Relaxed structures: P63/mmc Mg(0001) on Fd-3m Bi2Ir2O7(111)

16 cells of Mg(0001) on 3 of Bi2Ir2O7(111), with [2-1-10] along [1-21]; the film is strained by +0.4% and +0.4% in the plane and −0.1% along its normal. The learned potential PET-MAD placed the film on the substrate, for up to three pairs of terminations. DFT then relaxed up to 6 Å on each side of the interface, with the rest of the substrate held and the rest of the film rigid, and the same atoms of each slab alone.

The strained slab of P63/mmc Mg(0001) alone (Mg80), relaxed in r2SCAN+rVV10:
80
Lattice="0 12.6241 0 -10.9328 -6.3121 0 0 0 24" pbc="T T F"
Mg -9.288 -4.889 6.796
Mg -6.554 -3.311 6.796
Mg -9.288 -1.733 6.796
Mg -3.821 -1.733 6.796
Mg -6.554 -0.155 6.796
Mg -1.088 -0.155 6.796
Mg -9.288 1.423 6.796
Mg -3.821 1.423 6.796
Mg -6.554 3.001 6.796
Mg -1.088 3.001 6.796
Mg -9.288 4.579 6.796
Mg -3.821 4.579 6.796
Mg -6.554 6.157 6.796
Mg -1.088 6.157 6.796
Mg -3.821 7.735 6.796
Mg -1.088 9.313 6.796
Mg -10.198 -3.309 9.408
Mg -7.464 -1.731 9.408
Mg -10.198 -0.153 9.408
Mg -4.731 -0.153 9.408
Mg -7.464 1.425 9.408
Mg -1.998 1.425 9.408
Mg -10.198 3.003 9.408
Mg -4.731 3.003 9.408
Mg -7.464 4.581 9.408
Mg -1.998 4.581 9.408
Mg -10.198 6.159 9.408
Mg -4.731 6.159 9.408
Mg -7.464 7.737 9.408
Mg -1.998 7.737 9.408
Mg -4.731 9.315 9.408
Mg -1.998 10.893 9.408
Mg -9.288 -4.888 12.001
Mg -6.555 -3.31 12.001
Mg -9.288 -1.732 12.001
Mg -3.822 -1.732 12.001
Mg -6.555 -0.154 12.001
Mg -1.088 -0.154 12.001
Mg -9.288 1.424 12.001
Mg -3.822 1.424 12.001
Mg -6.555 3.002 12.001
Mg -1.088 3.002 12.001
Mg -9.288 4.58 12.001
Mg -3.822 4.58 12.001
Mg -6.555 6.158 12.001
Mg -1.088 6.158 12.001
Mg -3.822 7.736 12.001
Mg -1.088 9.314 12.001
Mg -10.197 -3.311 14.592
Mg -7.464 -1.733 14.592
Mg -10.197 -0.155 14.592
Mg -4.731 -0.155 14.592
Mg -7.464 1.423 14.592
Mg -1.998 1.423 14.592
Mg -10.197 3.001 14.592
Mg -4.731 3.001 14.592
Mg -7.464 4.579 14.592
Mg -1.998 4.579 14.592
Mg -10.197 6.157 14.592
Mg -4.731 6.157 14.592
Mg -7.464 7.735 14.592
Mg -1.998 7.735 14.592
Mg -4.731 9.313 14.592
Mg -1.998 10.891 14.592
Mg -9.287 -4.89 17.204
Mg -6.554 -3.312 17.204
Mg -9.287 -1.734 17.204
Mg -3.821 -1.734 17.204
Mg -6.554 -0.156 17.204
Mg -1.087 -0.156 17.204
Mg -9.287 1.422 17.204
Mg -3.821 1.422 17.204
Mg -6.554 3 17.204
Mg -1.087 3 17.204
Mg -9.287 4.578 17.204
Mg -3.821 4.579 17.204
Mg -6.554 6.156 17.204
Mg -1.087 6.157 17.204
Mg -3.821 7.735 17.204
Mg -1.087 9.313 17.204

The interface (Bi24Ir24Mg80O84), relaxed in r2SCAN+rVV10:
212
Lattice="0 12.6241 0 -10.9328 -6.3121 0 0 0 35.84" pbc="T T F"
O -8.789 -5.028 6.657
O -7.256 -2.498 6.656
O -3.649 -2.104 6.68
O -9.477 1.214 6.656
O -2.188 1.214 6.656
O -5.144 1.284 6.657
O -10.9 3.814 6.656
O -3.611 3.814 6.656
O -7.293 4.208 6.68
O -0.005 4.208 6.68
O -5.833 7.526 6.656
O -1.5 7.596 6.657
Bi -10.714 -4.163 7.493
Bi -5.539 -1.265 7.495
Bi -9.266 -0.888 7.496
Bi -1.977 -0.888 7.496
Bi -7.07 2.15 7.493
Bi -9.183 5.047 7.495
Bi -1.895 5.047 7.495
Bi -5.622 5.424 7.496
Bi -3.426 8.462 7.493
Ir -7.288 -4.207 7.562
Ir -3.644 2.105 7.562
Ir 0 8.417 7.562
O -7.295 0 8.29
O -0.007 0 8.29
O -3.651 6.312 8.29
O -8.797 -3.377 8.616
O -5.818 -3.314 8.614
O -10.902 0.382 8.614
O -3.614 0.382 8.614
O -5.153 2.935 8.616
O -9.462 2.998 8.614
O -2.174 2.998 8.614
O -7.258 6.694 8.614
O -1.509 9.247 8.616
O -10.93 -3.833 10.049
O -9.439 -1.236 10.049
O -5.142 -1.244 10.046
O -2.151 -1.236 10.049
O -7.286 2.479 10.049
O -8.786 5.068 10.046
O -5.795 5.076 10.049
O -1.498 5.068 10.046
O -3.642 8.791 10.049
Bi -7.29 0.004 10.469
Bi -0.002 0.004 10.469
Bi -3.646 6.316 10.469
Ir -9.112 -3.153 10.555
Ir -5.463 -3.155 10.554
Ir -3.645 -0.003 10.556
Ir -9.107 3.157 10.554
Ir -5.468 3.159 10.555
Ir -1.819 3.157 10.554
Ir -7.289 6.309 10.556
Ir -0.001 6.309 10.556
Ir -1.823 9.471 10.555
O -8.788 -5.07 11.045
O -7.286 -2.478 11.04
O -9.435 1.236 11.045
O -5.144 1.242 11.045
O -2.146 1.236 11.045
O -10.931 3.835 11.04
O -3.642 3.835 11.04
O -5.79 7.548 11.045
O -1.5 7.554 11.045
O -9.409 -2.919 12.51
O -10.923 -0.383 12.514
O -3.681 -0.376 12.507
O -8.76 3.312 12.509
O -5.788 3.351 12.508
O -1.48 3.356 12.507
O -7.314 5.919 12.51
O -5.128 9.633 12.511
O -2.166 9.671 12.506
O -7.339 0.022 12.835
O -10.918 6.302 12.867
O -3.625 6.319 12.859
Ir -10.922 -2.098 13.515
Bi -7.382 -2.082 13.528
Ir -3.658 -2.092 13.504
Bi -5.449 0.971 13.525
Bi -9.116 1.114 13.531
Ir -7.284 4.196 13.511
Bi -3.685 4.213 13.523
Bi -9.06 7.272 13.548
Bi -5.417 7.417 13.533
Bi -1.764 1.105 13.574
Bi -1.817 7.328 13.649
Bi -0.08 10.527 13.606
O -2.145 11.381 14.449
O -7.267 -4.182 14.51
O -10.929 -3.808 14.476
O -9.422 -1.26 14.516
O -5.139 -1.219 14.49
O -3.664 2.081 14.495
O -7.317 2.473 14.49
O -8.772 5.079 14.484
O -5.797 5.054 14.475
O -1.482 5.066 14.493
O -3.653 8.799 14.493
O -0.015 8.431 14.639
O -1.446 0.87 15.923
O -3.643 4.509 16.008
O -2.193 7.141 15.988
O -9.35 7.201 16.002
O -5.194 7.226 16.021
O -0.012 10.943 15.98
O -7.314 -1.806 16.122
O -8.848 0.889 16.11
O -5.771 0.919 16.056
Ir -10.89 -4.315 16.586
Bi -7.198 -4.117 16.567
Ir -1.79 -0.964 16.578
Ir -7.3 2.122 16.594
Bi -3.838 2.172 16.564
Ir -1.825 5.23 16.615
Ir -9.141 5.297 16.611
Ir -5.429 5.284 16.597
Ir -3.656 8.399 16.63
Ir -9.143 -1.066 16.665
Ir -5.548 -0.988 16.667
Bi -10.809 2.078 16.706
O -8.899 3.32 17.008
O -0.025 6.034 17.012
O -5.734 3.331 17.088
O -3.646 -0.246 17.21
O -5.172 -2.962 17.273
O -2.152 9.71 17.287
O -9.478 -3.006 17.369
O -1.385 3.297 17.369
O -7.285 5.927 17.361
Mg -3.567 6.364 18.125
Mg -3.626 -1.978 18.225
Mg -0.099 12.231 18.399
Mg -8.291 0.638 18.489
Mg -8.511 6.957 18.699
Mg -2.735 0.587 18.842
Mg -2.656 3.836 18.842
Mg -8.339 -2.276 18.876
Mg -5.953 2.527 18.923
Mg -0.029 2.736 18.948
Mg -8.741 3.834 18.876
Mg -0.344 5.825 18.914
Mg -1.914 8.618 18.94
Mg -6.118 5.501 19.042
Mg -5.377 8.599 19
Mg -5.8 -0.502 19.221
Mg -3.913 2.353 21.265
Mg -3.909 5.57 21.342
Mg -1.099 10.376 21.348
Mg -9.344 -0.76 21.391
Mg -3.825 -0.791 21.436
Mg -1.091 0.879 21.401
Mg -9.454 2.327 21.37
Mg -9.367 5.568 21.399
Mg -9.304 -3.905 21.458
Mg -6.588 -2.333 21.472
Mg -6.715 3.979 21.496
Mg -1.133 4.013 21.497
Mg -6.622 7.169 21.451
Mg -1.191 7.154 21.507
Mg -3.792 8.743 21.49
Mg -6.705 0.878 21.562
Mg -8.445 -2.311 24.04
Mg -5.711 -0.733 24.04
Mg -8.445 0.845 24.04
Mg -2.978 0.845 24.04
Mg -5.711 2.423 24.04
Mg -0.245 2.423 24.04
Mg -8.445 4.001 24.04
Mg -2.978 4.001 24.04
Mg -5.711 5.579 24.04
Mg -0.245 5.579 24.04
Mg -8.445 7.157 24.04
Mg -2.978 7.157 24.04
Mg -5.711 8.735 24.04
Mg -0.245 8.735 24.04
Mg -2.978 10.313 24.04
Mg -0.245 11.891 24.04
Mg -9.354 -3.891 26.631
Mg -6.621 -2.313 26.631
Mg -9.354 -0.735 26.631
Mg -3.888 -0.735 26.631
Mg -6.621 0.843 26.631
Mg -1.154 0.843 26.631
Mg -9.354 2.421 26.631
Mg -3.888 2.421 26.631
Mg -6.621 4 26.631
Mg -1.154 4 26.631
Mg -9.354 5.578 26.631
Mg -3.888 5.578 26.631
Mg -6.621 7.156 26.631
Mg -1.154 7.156 26.631
Mg -3.888 8.734 26.631
Mg -1.154 10.312 26.631
Mg -8.444 -2.313 29.243
Mg -5.711 -0.735 29.243
Mg -8.444 0.843 29.243
Mg -2.977 0.843 29.243
Mg -5.711 2.421 29.243
Mg -0.244 2.421 29.243
Mg -8.444 3.999 29.243
Mg -2.977 3.999 29.243
Mg -5.711 5.577 29.243
Mg -0.244 5.577 29.243
Mg -8.444 7.155 29.243
Mg -2.977 7.155 29.243
Mg -5.711 8.733 29.243
Mg -0.244 8.733 29.243
Mg -2.977 10.311 29.243
Mg -0.244 11.889 29.243
